Relaxed structures: I41/amd YSi2(001) on P-4m2 InGaSb2(001) [zincblende (100)]

5 cells of YSi2(001) on 4 of InGaSb2(001), with [120] along [010]; the film is strained by +0.6% and +0.6% in the plane and −0.7% along its normal. The learned potential PET-MAD placed the film on the substrate, for up to three pairs of terminations. DFT then relaxed up to 6 Å on each side of the interface, with the rest of the substrate held and the rest of the film rigid, and the same atoms of each slab alone.

The strained slab of I41/amd YSi2(001) alone (40 Si and 20 Y atoms), relaxed in r2SCAN+rVV10:
60
Lattice="0 8.8893 0 -8.8893 0 0 0 0 25.92" pbc="T T F"
Si -4.011 1.34 6.571
Si -0.455 3.118 6.571
Si -5.789 4.895 6.571
Si -2.233 6.673 6.571
Si -7.567 8.451 6.571
Y -1.344 0.451 7.676
Y -6.678 2.229 7.676
Y -3.122 4.006 7.676
Y -8.456 5.784 7.676
Y -4.9 7.562 7.676
Si -4.011 1.34 8.835
Si -0.456 3.118 8.835
Si -5.789 4.896 8.835
Si -2.233 6.673 8.835
Si -7.567 8.451 8.835
Si -5.789 0.45 10.05
Si -2.233 2.228 10.05
Si -7.567 4.006 10.05
Si -4.011 5.784 10.05
Si -0.455 7.562 10.05
Y -8.456 1.339 11.224
Y -4.9 3.117 11.225
Y -1.345 4.895 11.225
Y -6.678 6.673 11.225
Y -3.123 8.45 11.225
Si -5.792 0.449 12.338
Si -2.237 2.227 12.338
Si -7.57 4.005 12.338
Si -4.014 5.782 12.338
Si -0.459 7.56 12.338
Si -1.339 0.455 13.573
Si -6.673 2.232 13.573
Si -3.117 4.01 13.573
Si -8.45 5.788 13.573
Si -4.895 7.566 13.573
Y -4.007 1.342 14.687
Y -0.451 3.12 14.687
Y -5.785 4.898 14.687
Y -2.229 6.676 14.687
Y -7.563 8.453 14.687
Si -1.339 0.452 15.877
Si -6.673 2.229 15.877
Si -3.117 4.007 15.877
Si -8.45 5.785 15.877
Si -4.895 7.563 15.877
Si -8.453 1.346 17.113
Si -4.897 3.123 17.113
Si -1.342 4.901 17.113
Si -6.675 6.679 17.113
Si -3.12 8.457 17.113
Y -5.783 0.451 18.312
Y -2.228 2.229 18.312
Y -7.561 4.007 18.312
Y -4.005 5.784 18.312
Y -0.45 7.562 18.312
Si -8.452 1.336 19.397
Si -4.897 3.114 19.397
Si -1.341 4.892 19.397
Si -6.675 6.67 19.397
Si -3.119 8.448 19.397

The interface (16 Ga, 16 In, 32 Sb, 40 Si and 20 Y atoms), relaxed in r2SCAN+rVV10:
124
Lattice="0 8.8893 0 -8.8893 0 0 0 0 51.2" pbc="T T F"
In -0.002 0.01 6.648
In -4.447 4.455 6.648
Sb -4.446 1.781 6.797
Sb -0.004 2.684 6.799
Sb -0.002 6.226 6.797
Sb -4.448 7.129 6.799
Ga -6.671 2.226 8.342
Ga -2.228 2.229 8.343
Ga -6.673 6.673 8.343
Ga -2.226 6.671 8.342
Sb -6.689 0.006 9.871
Sb -2.2 0.004 9.87
Sb -6.644 4.449 9.87
Sb -2.244 4.451 9.871
In -4.445 0 11.568
In 0 0 11.568
In -4.445 4.445 11.568
In 0 4.445 11.568
Sb -4.445 2.222 13.276
Sb 0 2.222 13.276
Sb -4.445 6.667 13.276
Sb 0 6.667 13.276
Ga -6.667 2.222 14.763
Ga -2.222 2.222 14.763
Ga -6.667 6.667 14.763
Ga -2.222 6.667 14.763
Sb -6.667 0 16.249
Sb -2.222 0 16.249
Sb -6.667 4.445 16.249
Sb -2.222 4.445 16.249
In -4.445 0 17.957
In 0 0 17.957
In -4.445 4.445 17.957
In 0 4.445 17.957
Sb -4.445 2.222 19.664
Sb 0 2.222 19.664
Sb -4.445 6.667 19.664
Sb 0 6.667 19.664
Ga -6.667 2.222 21.151
Ga -2.222 2.222 21.151
Ga -6.667 6.667 21.151
Ga -2.222 6.667 21.151
Sb -6.667 0 22.637
Sb -2.222 0 22.637
Sb -6.667 4.445 22.637
Sb -2.222 4.445 22.637
In -4.445 0 24.345
In 0 0 24.345
In -4.445 4.445 24.345
In 0 4.445 24.345
Sb -8.868 2.246 26.059
Sb -4.458 2.186 26.053
Sb -0.034 6.641 26.055
Sb -4.431 6.702 26.051
Ga -2.221 2.353 27.516
Ga -6.678 6.529 27.496
Ga -6.667 2.084 27.592
Ga -2.228 6.783 27.602
Sb -6.153 4.356 29.017
Sb -1.877 0.178 29.084
Sb -2.735 4.521 29.052
Sb -6.98 8.688 29.091
In -8.88 4.466 29.968
In -4.419 8.835 30.208
Si -8.846 8.84 31.3
Si -1.802 3.355 31.602
Si -6.979 5.438 31.593
Si -5.364 1.894 31.762
Si -3.421 6.897 31.755
Y -2.62 0.842 32.841
Y -7.982 2.603 32.869
Y -4.387 4.394 32.882
Y -0.798 6.195 32.878
Y -6.157 7.943 32.865
Si -8.832 8.841 33.736
Si -1.716 3.532 33.92
Si -7.061 5.254 33.916
Si -5.286 1.687 34.041
Si -3.494 7.105 34.039
Si -7.143 0.794 35.156
Si -3.465 2.625 35.161
Si -8.834 4.397 35.154
Si -5.316 6.165 35.161
Si -1.64 8.009 35.153
Y -6.179 3.5 36.327
Y -2.607 5.294 36.325
Y -0.832 1.728 36.362
Y -7.956 7.065 36.356
Y -4.393 8.84 36.375
Si -7.064 0.839 37.481
Si -3.508 2.617 37.481
Si -8.841 4.395 37.481
Si -5.286 6.173 37.481
Si -1.73 7.951 37.481
Si -2.61 0.845 38.717
Si -7.944 2.623 38.717
Si -4.388 4.401 38.717
Si -0.832 6.179 38.717
Si -6.166 7.956 38.717
Y -5.278 1.732 39.831
Y -1.722 3.51 39.831
Y -7.056 5.288 39.831
Y -3.5 7.066 39.831
Y -8.834 8.844 39.831
Si -2.61 0.842 41.021
Si -7.944 2.62 41.021
Si -4.388 4.398 41.021
Si -0.832 6.176 41.021
Si -6.166 7.954 41.021
Si -0.835 1.736 42.257
Si -6.168 3.514 42.257
Si -2.613 5.292 42.257
Si -7.946 7.07 42.257
Si -4.391 8.848 42.257
Y -7.054 0.841 43.456
Y -3.499 2.619 43.456
Y -8.832 4.397 43.456
Y -5.276 6.175 43.456
Y -1.721 7.953 43.456
Si -0.834 1.727 44.541
Si -6.168 3.505 44.541
Si -2.612 5.283 44.541
Si -7.946 7.061 44.541
Si -4.39 8.838 44.541
